Relaxed surfaces of Sc7V9O24 (P1)

Miller indices refer to the conventional cell with roughly a = 8.3 Å, b = 8.3 Å, c = 8.3 Å, alpha = 109.8°, beta = 109.6°, gamma = 108.6°. A slab's termination, or an adsorbate's site, needn't be the most stable one. Unless it was free, the lattice is the bulk crystal's, which may come from another functional.

A (111) slab with NH3 added as an adsorbate (H3NO72Sc21V27, net moment 54 μB), relaxed in r2SCAN+U with the first 40 atoms held:
124
Lattice="13.4706 0 0 -6.7315 11.8024 0 0 0 22.4682" pbc="T T F"
O -0.282 8.133 6.275
O 1.439 10.853 6.317
O -1.72 10.993 6.295
O 6.282 2.062 6.561
O -3.379 7.841 6.567
O 3.291 8.252 6.605
O 4.965 5.022 6.669
O 8.33 5.247 6.66
O 6.277 8 6.655
O 4.748 10.672 6.741
O 3.51 2.264 6.758
O -2.076 5.316 6.76
Sc 6.733 3.953 7.033
Sc 8.237 7.279 7.021
Sc 7.872 0.91 7.13
V 4.63 6.979 7.083
Sc 1.449 7.441 7.092
Sc -3.194 9.825 7.105
V -0.191 9.997 7.061
V 3.333 4.102 7.244
V 4.851 0.884 7.317
V 9.907 4.249 7.292
V -1.641 7.182 7.303
V 6.394 9.86 7.273
V 2.959 10.117 7.336
Sc 11.579 0.811 7.521
Sc 1.812 1.336 7.495
O 11.487 2.868 7.542
V -0.54 4.319 7.501
O 0.105 0.18 7.566
O 1.224 3.379 7.577
O 8.491 2.864 7.774
O 2.846 6.001 7.789
O -5.186 9.336 7.77
O 0.079 6.115 7.946
O 9.656 0.362 8.028
O -3.605 11.661 7.953
O -1.696 9.133 8.227
O 1.282 9.083 8.217
O -0.21 11.779 8.269
O 6.405 4.169 9.014
O 8.169 6.855 9.024
O 5.105 7.057 9.006
O 3.414 3.855 9.246
O 10.029 4.376 9.316
O 6.203 9.907 9.287
O 4.651 1.398 9.379
O -2.007 6.72 9.383
O 3.501 10.014 9.377
O 11.776 1.003 9.521
O 1.662 1.394 9.51
O -0.531 4.092 9.484
Sc 0.115 0.01 9.807
V 11.34 2.949 9.824
Sc 8.22 3.332 9.784
Sc 1.448 3.439 9.796
Sc 3.411 5.91 9.766
Sc 7.987 8.874 9.786
V 3.223 0.168 9.998
V 9.914 0.163 9.99
V -0.227 6.016 9.997
V 6.543 6.035 9.978
V 5.066 3.172 10.145
V 6.23 0.298 10.167
V 9.725 6.182 10.178
Sc -1.83 8.667 10.187
V 4.847 8.761 10.159
Sc 1.783 9.197 10.172
O 9.614 2.026 10.526
O 0.125 7.957 10.49
O -1.984 10.746 10.476
O 1.263 11.202 10.463
O 1.574 5.378 10.574
O -4.981 10.724 10.551
O 6.793 2.117 10.71
O 3.137 7.708 10.725
O -3.774 8.205 10.727
O 5.017 5.186 10.941
O 8.031 5.103 10.952
O 6.566 7.87 10.982
O 11.752 3.01 11.722
O -0.187 0.345 11.774
O 1.313 2.964 11.777
O 3.436 11.656 11.937
O 3.298 0.457 12.054
O 4.71 2.753 12.065
O -0.555 5.929 12.063
O -3.226 6.136 12.121
O 4.62 9.266 12.08
O 6.112 0.07 12.384
O -1.639 8.795 12.432
O 1.641 9.293 12.445
Sc 1.412 11.332 12.447
Sc 0.154 7.805 12.506
V -2.221 10.712 12.459
Sc 10.155 1.951 12.671
Sc 1.223 4.857 12.736
V 3.246 7.911 12.711
V -3.725 8.02 12.703
Sc -5.229 11.278 12.71
V 6.478 2.125 12.775
V 2.873 2.248 12.839
V -1.883 4.683 12.818
V 6.298 8.18 12.848
V 5.158 11.132 12.79
V -0.204 2.091 12.881
Sc 4.849 4.818 12.911
Sc 8.413 5.193 12.926
O 8.246 1.4 13.232
O -3.803 9.874 13.231
O 6.707 4.079 13.303
O 1.791 6.795 13.254
O 4.836 6.903 13.289
O 8.089 7.249 13.287
O 9.889 3.889 13.396
O 6.676 10.005 13.356
O 3.028 4.11 13.472
O 11.737 1.042 13.657
O 1.451 1.287 13.709
O -0.356 3.912 13.696
N 5.89 1.857 14.881
H 5.584 0.924 15.135
H 6.789 2.012 15.328
H 5.235 2.516 15.287
